Relaxed crystal structures

GeSb3Se6 (R3), relaxed in optB86b-vdW:
{"group": "R3", "cell": {"a": 6.941, "c": 20.782}, "sites": [["Ge", "3a", 0, 0, 0], ["Sb", "3a", 0, 0, 0.1807], ["Sb", "3a", 0, 0, 0.5062], ["Sb", "3a", 0, 0, 0.6833], ["Se", "9b", 0.0029, 0.3618, 0.2745], ["Se", "9b", 0.0127, 0.6361, 0.7689]]}

In2GeSe4 (C2/m), relaxed in optB86b-vdW:
{"group": "C2/m", "cell": {"a": 14.137, "b": 4.033, "c": 6.822, "beta": 114.34}, "sites": [["In", "4i", 0.2711, 0, 0.289], ["Ge", "2a", 0, 0, 0], ["Se", "4i", 0.1187, 0, 0.4456], ["Se", "4i", 0.3634, 0, 0.0099]]}

In2GeSe4 (C2/c), relaxed in optB86b-vdW:
{"group": "C2/c", "cell": {"a": 13.548, "b": 7.941, "c": 6.894, "beta": 109.23}, "sites": [["In", "8f", 0.2426, 0.136, 0.228], ["Ge", "4e", 0, 0.8457, 0.25], ["Se", "8f", 0.1216, 0.3821, 0.9904], ["Se", "8f", 0.1281, 0.1268, 0.5064]]}

Ge3Se4 (C2/m), relaxed in optB86b-vdW:
{"group": "C2/m", "cell": {"a": 14.416, "b": 3.768, "c": 6.584, "beta": 115.85}, "sites": [["Ge", "2a", 0, 0, 0], ["Ge", "4i", 0.2603, 0, 0.2818], ["Se", "4i", 0.1223, 0, 0.4571], ["Se", "4i", 0.3726, 0, 0.0343]]}

Ga2GeSe (I-42d), relaxed in optB86b-vdW:
{"group": "I-42d", "cell": {"a": 5.768, "c": 11.671}, "sites": [["Ga", "8d", 0.2282, 0.25, 0.125], ["Ge", "4a", 0, 0, 0], ["Se", "4b", 0, 0, 0.5]]}

Bi2Ge3Se6 (R3m), relaxed in optB86b-vdW:
{"group": "R3m", "cell": {"a": 3.988, "c": 61.362}, "sites": [["Bi", "3a", 0, 0, 0], ["Bi", "3a", 0, 0, 0.2675], ["Ge", "3a", 0, 0, 0.4525], ["Ge", "3a", 0, 0, 0.5379], ["Ge", "3a", 0, 0, 0.729], ["Se", "3a", 0, 0, 0.0838], ["Se", "3a", 0, 0, 0.1836], ["Se", "3a", 0, 0, 0.3616], ["Se", "3a", 0, 0, 0.6341], ["Se", "3a", 0, 0, 0.8068], ["Se", "3a", 0, 0, 0.9064]]}

Bi2Ge3Se6 (R-3m), relaxed in optB86b-vdW:
{"group": "R-3m", "cell": {"a": 4.063, "c": 58.483}, "sites": [["Ge", "3a", 0, 0, 0], ["Ge", "6c", 0, 0, 0.7215], ["Bi", "6c", 0, 0, 0.4493], ["Se", "6c", 0, 0, 0.3606], ["Se", "6c", 0, 0, 0.0816], ["Se", "6c", 0, 0, 0.8104]]}

Bi2Ge3Se6 (R-3m), no spin, relaxed in optB86b-vdW:
{"group": "R-3m", "cell": {"a": 4.063, "c": 58.487}, "sites": [["Bi", "6c", 0, 0, 0.4493], ["Ge", "3a", 0, 0, 0], ["Ge", "6c", 0, 0, 0.2786], ["Se", "6c", 0, 0, 0.0816], ["Se", "6c", 0, 0, 0.1896], ["Se", "6c", 0, 0, 0.3606]]}

Ge3Se4 (P21/c), relaxed in optB86b-vdW:
{"group": "P2_1/n", "cell": {"a": 14.329, "b": 8.049, "c": 6.267, "beta": 77.66}, "sites": [["Ge", "4e", 0.3083, 0.1213, 0.0962], ["Ge", "4e", 0.0546, 0.8753, 0.1834], ["Ge", "4e", -0.0316, 0.6206, 0.7777], ["Se", "4e", 0.1539, 0.1277, 0.0097], ["Se", "4e", 0.1685, 0.628, 0.0373], ["Se", "4e", 0.1074, 0.3755, 0.556], ["Se", "4e", 0.106, 0.8691, 0.5522]]}
